Relaxed point defects in RhInV2O8 (Pmma)

Each is one defect in a periodic cell, named by the atoms that it adds and removes. Nearby atoms may have rearranged, and its site needn't be the most stable one. Unless it was free, the lattice is the bulk crystal's, which may come from another functional.

N in place of one O atom (In8NO63Rh8V16, charge +1), loosely relaxed in r2SCAN:
96
Lattice="0 -11.3188 0 6.3955 -5.6594 8.4508 -6.3955 -5.6594 8.4508" pbc="T T T"
O 0.235 -11.316 1.97
O 0.236 -5.655 1.965
O -0.247 -8.49 2.064
O -0.249 -2.832 2.068
V 1.598 -11.32 2.941
V 1.599 -5.662 2.935
O 1.598 -12.754 3.996
O 1.599 -9.89 4.001
O 1.599 -7.092 3.997
O 1.599 -4.231 3.993
In -3.194 -14.151 4.232
In -3.193 -8.494 4.23
In 0.001 -8.491 4.212
In 0.001 -2.834 4.218
O -1.597 -12.752 4.457
O -1.594 -9.893 4.451
O -1.596 -7.094 4.46
O -1.596 -4.232 4.454
V -1.593 -11.321 5.509
V -1.59 -5.662 5.514
O 0.25 -14.159 6.374
O 2.947 -14.158 6.373
O -3.447 -14.148 6.38
O -3.448 -8.486 6.378
O 0.248 -8.496 6.374
O 2.95 -8.495 6.373
O -2.955 -11.315 6.477
O -0.227 -11.334 6.482
O 3.425 -11.334 6.482
O -2.954 -5.657 6.48
O -0.226 -5.664 6.49
O 3.427 -5.664 6.49
V 1.599 -14.165 7.339
V -4.797 -14.141 7.348
V -4.797 -8.483 7.346
V 1.599 -8.46 7.334
N 1.601 -10.158 8.241
O -4.797 -15.682 8.31
O 1.599 -15.69 8.317
O -4.797 -12.594 8.306
O 1.599 -12.637 8.328
O -4.795 -10.03 8.296
O -4.799 -6.93 8.297
O 1.597 -6.921 8.304
Rh -3.191 -11.314 8.447
Rh 0.06 -11.282 8.446
Rh 3.139 -11.282 8.445
Rh 6.388 -11.313 8.447
Rh -3.196 -16.973 8.451
Rh 0.002 -16.978 8.46
Rh 3.196 -16.979 8.46
Rh 6.393 -16.973 8.451
O -1.586 -15.704 8.609
O 4.787 -15.703 8.609
O -1.61 -12.593 8.614
O 4.802 -12.59 8.615
O -1.573 -10.019 8.584
O 4.771 -10.019 8.582
O -1.595 -6.946 8.595
O 4.793 -6.947 8.595
V -1.598 -14.143 9.553
V 4.796 -14.142 9.553
V -1.596 -8.485 9.557
V 4.794 -8.486 9.557
O -3.436 -16.976 10.42
O 0.234 -16.971 10.431
O 2.961 -16.971 10.431
O -3.433 -11.314 10.416
O 0.238 -11.317 10.424
O 2.962 -11.317 10.424
O -2.949 -14.151 10.516
O -0.253 -14.129 10.527
O 3.451 -14.131 10.529
O -2.948 -8.491 10.519
O -0.245 -8.486 10.527
O 3.444 -8.486 10.528
V 1.598 -16.978 11.403
V 1.6 -11.328 11.405
O 1.599 -9.893 12.446
O 1.599 -18.414 12.452
O 1.599 -15.544 12.453
O 1.599 -12.75 12.458
In -0.004 -19.81 12.682
In -3.198 -14.151 12.663
In -0.005 -14.153 12.68
In -3.199 -8.493 12.668
O -1.601 -18.411 12.908
O -1.603 -15.553 12.902
O -1.603 -12.754 12.91
O -1.602 -9.892 12.904
V -1.604 -16.981 13.96
V -1.606 -11.321 13.964
O 0.248 -19.807 14.832
O 0.249 -14.147 14.829
O -0.242 -16.975 14.928
O -0.243 -11.317 14.931

N in place of one O atom (In8NO63Rh8V16, atomic moments summing to 0.8 μB), loosely relaxed in r2SCAN:
96
Lattice="0 -11.3188 0 6.3955 -5.6594 8.4508 -6.3955 -5.6594 8.4508" pbc="T T T"
O 0.235 -11.316 1.968
O 0.237 -5.652 1.968
O -0.245 -8.492 2.075
O -0.247 -2.828 2.071
V 1.598 -11.317 2.938
V 1.599 -5.658 2.938
O 1.599 -12.75 3.998
O 1.599 -9.888 3.997
O 1.599 -7.089 3.998
O 1.599 -4.227 3.998
In -3.196 -14.147 4.229
In 0 -8.489 4.22
In 0.002 -2.829 4.22
O -1.599 -9.889 4.443
O -1.598 -7.087 4.45
O -1.597 -4.226 4.449
O -1.598 -12.75 4.453
V -1.594 -11.316 5.505
V -1.594 -5.657 5.507
O 0.251 -14.152 6.372
O 2.947 -14.152 6.372
O -3.448 -14.145 6.376
O -3.448 -8.483 6.364
O 0.24 -8.494 6.367
O 2.956 -8.49 6.366
O -2.954 -11.312 6.477
O -0.229 -11.322 6.472
O 3.429 -11.323 6.472
O -2.956 -5.657 6.476
O -0.233 -5.659 6.481
O 3.431 -5.66 6.481
V 1.599 -14.154 7.343
V -4.797 -14.139 7.347
V -4.797 -8.481 7.337
V 1.599 -8.463 7.328
O -4.797 -15.68 8.306
O 1.598 -15.685 8.313
O -4.797 -12.594 8.303
O 1.599 -12.625 8.317
N 1.6 -10.115 8.252
O -4.796 -10.01 8.302
O -4.797 -6.943 8.299
O 1.598 -6.935 8.316
Rh -3.197 -16.972 8.447
Rh 6.393 -16.973 8.447
Rh -3.194 -11.311 8.448
Rh 0.049 -11.28 8.443
Rh 3.15 -11.28 8.443
Rh 6.392 -11.31 8.448
Rh 0 -16.974 8.454
Rh 3.196 -16.974 8.454
O -1.596 -15.686 8.594
O 4.793 -15.686 8.594
O -1.628 -12.619 8.597
O 4.826 -12.619 8.597
O -1.582 -10.016 8.588
O 4.781 -10.015 8.587
O -1.598 -6.947 8.593
O 4.794 -6.947 8.593
V -1.603 -14.141 9.552
V 4.801 -14.141 9.552
V -1.598 -8.484 9.556
V 4.797 -8.484 9.555
O -3.436 -16.975 10.419
O 0.235 -16.971 10.427
O 2.96 -16.97 10.427
O -3.436 -11.311 10.419
O 0.238 -11.306 10.425
O 2.961 -11.306 10.425
O -2.952 -14.152 10.526
O -0.248 -14.126 10.521
O 3.447 -14.126 10.522
O -2.949 -8.488 10.523
O -0.249 -8.481 10.529
O 3.448 -8.481 10.53
V 1.598 -16.976 11.397
V 1.6 -11.317 11.399
O 1.599 -15.542 12.448
O 1.599 -18.409 12.454
O 1.599 -12.745 12.452
O 1.599 -9.886 12.453
In -0.002 -19.806 12.679
In -3.198 -14.148 12.67
In -0.002 -14.146 12.666
In 3.2 -14.147 12.666
In -3.199 -8.488 12.671
O -1.6 -18.41 12.903
O -1.598 -15.548 12.894
O -1.6 -12.747 12.9
O -1.601 -9.885 12.9
V -1.602 -16.975 13.956
V -1.604 -11.317 13.958
O 0.25 -19.804 14.827
O 0.249 -14.143 14.816
O -0.242 -16.971 14.928
O -0.241 -11.316 14.927
